Relaxed structures: Pm-3m BaMoO3(110) on Fm-3m Li3Sb(110)

4 cells of BaMoO3(110) on 3 of Li3Sb(110), with [001] along [1-1-2]; the film is strained by −0.8% and −0.8% in the plane and +0.7% along its normal. The learned potential PET-MAD placed the film on the substrate, for up to three pairs of terminations. DFT then relaxed up to 6 Å on each side of the interface, with the rest of the substrate held and the rest of the film rigid, and the same atoms of each slab alone.

The interface (20 Ba, 90 Li, 20 Mo, 60 O and 30 Sb atoms), relaxed in r2SCAN+rVV10:
220
Lattice="4.6144 6.5257 0 -9.2287 6.5257 0 0 0 50.4" pbc="T T F"
Li 0.006 1.407 6.888
Li -4.608 5.12 6.895
Li 0.006 5.12 6.895
Sb -6.916 6.53 6.949
Sb -2.302 6.53 6.949
Sb 2.312 6.53 6.949
Li -4.608 7.933 6.888
Li 0.006 7.933 6.888
Li -4.608 11.645 6.895
Li -2.3 3.261 7.218
Li -6.914 9.786 7.218
Li -2.3 9.786 7.218
Sb -4.613 3.265 9.122
Sb 0.001 3.265 9.122
Sb -4.613 9.79 9.122
Li -6.921 4.956 9.247
Li -2.307 4.956 9.247
Li 2.308 4.956 9.247
Li -4.617 6.526 9.23
Li -0.003 6.526 9.23
Li 4.611 6.526 9.23
Li -6.92 8.098 9.249
Li -2.306 8.098 9.249
Li 2.308 8.098 9.249
Li 0 1.631 11.514
Li -2.307 3.263 11.514
Li 2.307 3.263 11.514
Li -4.614 4.894 11.514
Li 0 4.894 11.514
Sb -6.921 6.526 11.514
Sb -2.307 6.526 11.514
Sb 2.307 6.526 11.514
Li -4.614 8.157 11.514
Li 0 8.157 11.514
Li -2.307 9.789 11.514
Li -4.614 11.42 11.514
Li 0 0 13.821
Li -2.307 1.631 13.821
Sb -4.614 3.263 13.821
Sb 0 3.263 13.821
Li -6.921 4.894 13.821
Li -2.307 4.894 13.821
Li 2.307 4.894 13.821
Li -4.614 6.526 13.821
Li 0 6.526 13.821
Li -6.921 8.157 13.821
Li -2.307 8.157 13.821
Sb -4.614 9.789 13.821
Li 0 1.631 16.128
Li -2.307 3.263 16.128
Li 2.307 3.263 16.128
Li -4.614 4.894 16.128
Li 0 4.894 16.128
Sb -6.921 6.526 16.128
Sb -2.307 6.526 16.128
Sb 2.307 6.526 16.128
Li -4.614 8.157 16.128
Li 0 8.157 16.128
Li -2.307 9.789 16.128
Li -4.614 11.42 16.128
Li 0 0 18.436
Li -2.307 1.631 18.436
Sb -4.614 3.263 18.436
Sb 0 3.263 18.436
Li -6.921 4.894 18.436
Li -2.307 4.894 18.436
Li 2.307 4.894 18.436
Li -4.614 6.526 18.436
Li 0 6.526 18.436
Li -6.921 8.157 18.436
Li -2.307 8.157 18.436
Sb -4.614 9.789 18.436
Li 0 1.631 20.743
Li -2.307 3.263 20.743
Li 2.307 3.263 20.743
Li -4.614 4.894 20.743
Li 0 4.894 20.743
Sb -6.921 6.526 20.743
Sb -2.307 6.526 20.743
Sb 2.307 6.526 20.743
Li -4.614 8.157 20.743
Li 0 8.157 20.743
Li -2.307 9.789 20.743
Li -4.614 11.42 20.743
Li 0 0 23.05
Li -2.307 1.631 23.05
Sb -4.614 3.263 23.05
Sb 0 3.263 23.05
Li -6.921 4.894 23.05
Li -2.307 4.894 23.05
Li 2.307 4.894 23.05
Li -4.614 6.526 23.05
Li 0 6.526 23.05
Li -6.921 8.157 23.05
Li -2.307 8.157 23.05
Sb -4.614 9.789 23.05
Li -4.355 4.856 25.193
Li -0.045 8.144 25.179
Li 0.084 1.622 25.257
Sb 2.276 6.417 25.301
Sb -6.852 6.574 25.313
Li -4.517 11.395 25.327
Li 2.347 3.334 25.355
Li -0.124 4.84 25.415
Li -4.549 8.204 25.383
Li -2.007 10.018 25.373
Sb -2.299 6.604 25.616
Li -2.318 2.662 25.873
Li 4.498 6.558 27.197
Sb -0.016 9.796 27.31
Li -4.715 6.072 27.433
Li -0.022 7.029 27.49
Li 1.841 5.098 27.819
Li -6.594 7.986 27.809
Li -2.531 8.693 27.817
Li -2.211 4.513 27.85
Sb 0.022 2.693 28.041
Sb -4.832 10.441 28.1
Li -6.809 4.945 28.505
Li 2.032 8.197 28.623
O -5.806 6.59 28.849
O 1.105 6.492 28.875
O -2.486 4.362 29.643
O -2.312 8.798 29.622
O -2.39 1.709 30.639
O -2.4 11.445 30.615
Mo -1.269 3.396 30.707
Mo 1.071 6.536 30.725
Mo -5.864 6.596 30.701
Ba 4.529 6.57 30.708
Mo -3.541 9.758 30.668
Ba -0.095 9.839 30.723
Ba 2.21 3.297 30.777
O -0.063 4.934 30.825
Ba -2.403 6.58 30.831
O -4.737 8.194 30.809
O -0.053 2.436 32.106
O -4.715 10.678 32.08
O -4.739 5.744 32.245
O 2.217 5.794 32.206
O -6.983 7.32 32.213
O -0.035 7.376 32.244
O -2.345 4.068 32.29
O -2.416 9.051 32.288
Mo 1.068 1.661 33.578
O 2.234 3.294 33.587
Mo -3.531 4.911 33.639
Ba -0.063 4.923 33.63
Mo 3.407 4.917 33.577
O -2.381 6.56 33.635
O 4.54 6.554 33.596
Ba -4.695 8.189 33.616
Mo -1.228 8.2 33.635
Ba 2.244 8.185 33.601
Ba -2.39 11.447 33.589
O -0.076 9.818 33.654
O -0.088 2.488 35.04
O -4.683 10.629 35.035
O -2.394 4.12 35.079
O 2.232 5.74 35.067
O -4.703 5.75 35.074
O -7.005 7.379 35.065
O -0.067 7.367 35.076
O -2.374 8.997 35.079
Mo -1.239 3.301 36.491
Ba 2.222 3.301 36.492
O -0.085 4.932 36.49
Mo -5.853 6.564 36.491
Ba -2.392 6.564 36.492
Mo 1.068 6.564 36.491
Ba 4.529 6.564 36.492
O -4.699 8.195 36.49
O 2.222 8.195 36.49
Mo -3.546 9.827 36.491
Ba -0.085 9.827 36.492
O -2.392 11.457 36.49
O -0.087 2.489 37.928
O -2.392 4.113 37.927
O -4.701 5.752 37.928
O 2.221 5.752 37.928
O -7.006 7.376 37.927
O -0.085 7.376 37.927
O -2.394 9.015 37.928
O -4.699 10.639 37.927
Mo 1.072 1.667 39.369
O 2.224 3.299 39.384
Mo -3.542 4.93 39.369
Ba -0.106 4.943 39.354
Mo 3.379 4.93 39.369
O -2.39 6.562 39.384
O 4.531 6.562 39.384
Ba -4.72 8.206 39.354
Mo -1.235 8.193 39.369
Ba 2.201 8.206 39.354
O -0.083 9.825 39.384
Ba -2.413 11.469 39.354
O -0.139 2.52 40.711
O -4.753 5.783 40.711
O 2.168 5.783 40.711
O -2.446 9.046 40.711
O -2.424 4.138 40.843
O -7.038 7.401 40.843
O -0.116 7.401 40.843
O -4.731 10.664 40.843
Mo -1.093 3.197 42.249
O -0.071 4.921 42.207
Mo -5.708 6.46 42.249
Mo 1.214 6.46 42.249
O -4.685 8.184 42.207
O 2.236 8.184 42.207
Mo -3.401 9.723 42.249
O -2.378 11.447 42.207
Ba 2.284 3.256 42.318
Ba -2.33 6.519 42.318
Ba 4.592 6.519 42.318
Ba -0.023 9.782 42.318
O -0.115 2.503 43.558
O -4.729 5.766 43.558
O 2.192 5.766 43.558
O -2.422 9.028 43.558

The strained slab of Pm-3m BaMoO3(110) alone (20 Ba, 20 Mo and 60 O atoms), relaxed in r2SCAN+rVV10:
100
Lattice="4.6144 6.5257 0 -9.2287 6.5257 0 0 0 28" pbc="T T F"
O -0.072 2.473 6.978
O -4.687 5.736 6.978
O 2.235 5.736 6.978
O -2.38 8.999 6.978
Ba 2.279 3.258 8.121
Ba -2.335 6.521 8.121
Ba 4.586 6.521 8.121
Ba -0.028 9.784 8.121
Mo -1.107 3.205 8.249
Mo -5.721 6.468 8.249
Mo 1.2 6.468 8.249
Mo -3.414 9.731 8.249
O -0.056 4.909 8.26
O -4.67 8.172 8.261
O 2.251 8.172 8.26
O -2.363 11.435 8.26
O -2.402 4.121 9.629
O -7.016 7.383 9.629
O -0.095 7.383 9.629
O -4.709 10.646 9.629
O -0.139 2.52 9.83
O -4.753 5.783 9.83
O 2.168 5.783 9.83
O -2.446 9.046 9.83
Mo 1.112 1.636 11.098
O 2.253 3.276 11.095
Mo -3.502 4.898 11.098
Ba -0.064 4.914 11.129
Mo 3.42 4.898 11.098
O -2.361 6.539 11.096
O 4.56 6.539 11.096
Ba -4.678 8.177 11.129
Mo -1.195 8.161 11.098
Ba 2.243 8.177 11.129
O -0.054 9.802 11.095
Ba -2.371 11.44 11.129
O -2.366 4.095 12.542
O -6.981 7.358 12.542
O -0.059 7.358 12.542
O -4.674 10.621 12.542
O -0.06 2.465 12.597
O -4.674 5.727 12.597
O 2.247 5.727 12.597
O -2.367 8.99 12.597
Mo -1.238 3.298 13.996
Ba 2.222 3.298 13.997
O -0.085 4.929 13.994
Mo -5.853 6.561 13.996
Ba -2.392 6.561 13.997
Mo 1.069 6.561 13.996
Ba 4.53 6.561 13.997
O -4.699 8.191 13.994
O 2.223 8.191 13.994
Mo -3.546 9.824 13.996
Ba -0.085 9.824 13.997
O -2.392 11.454 13.994
O -0.086 2.486 15.432
O -2.391 4.11 15.432
O -4.701 5.749 15.432
O 2.221 5.749 15.432
O -7.006 7.373 15.432
O -0.084 7.373 15.432
O -2.393 9.012 15.432
O -4.699 10.636 15.432
Mo 1.073 1.664 16.873
O 2.224 3.296 16.889
Mo -3.542 4.927 16.873
Ba -0.105 4.94 16.859
Mo 3.38 4.927 16.873
O -2.39 6.559 16.889
O 4.532 6.559 16.889
Ba -4.72 8.203 16.859
Mo -1.235 8.19 16.873
Ba 2.202 8.203 16.859
O -0.083 9.822 16.889
Ba -2.413 11.465 16.859
O -0.139 2.517 18.215
O -4.753 5.78 18.215
O 2.168 5.78 18.215
O -2.446 9.043 18.215
O -2.423 4.135 18.348
O -7.038 7.397 18.348
O -0.116 7.397 18.348
O -4.73 10.66 18.348
O -0.07 4.918 19.712
O -4.685 8.181 19.712
O 2.237 8.181 19.712
O -2.378 11.444 19.712
Mo -1.093 3.194 19.754
Ba 2.285 3.253 19.823
Mo -5.707 6.457 19.754
Ba -2.33 6.515 19.823
Mo 1.214 6.457 19.754
Ba 4.592 6.515 19.823
Mo -3.4 9.72 19.754
Ba -0.022 9.778 19.823
O -0.115 2.499 21.063
O -4.729 5.762 21.063
O 2.192 5.762 21.063
O -2.422 9.025 21.063
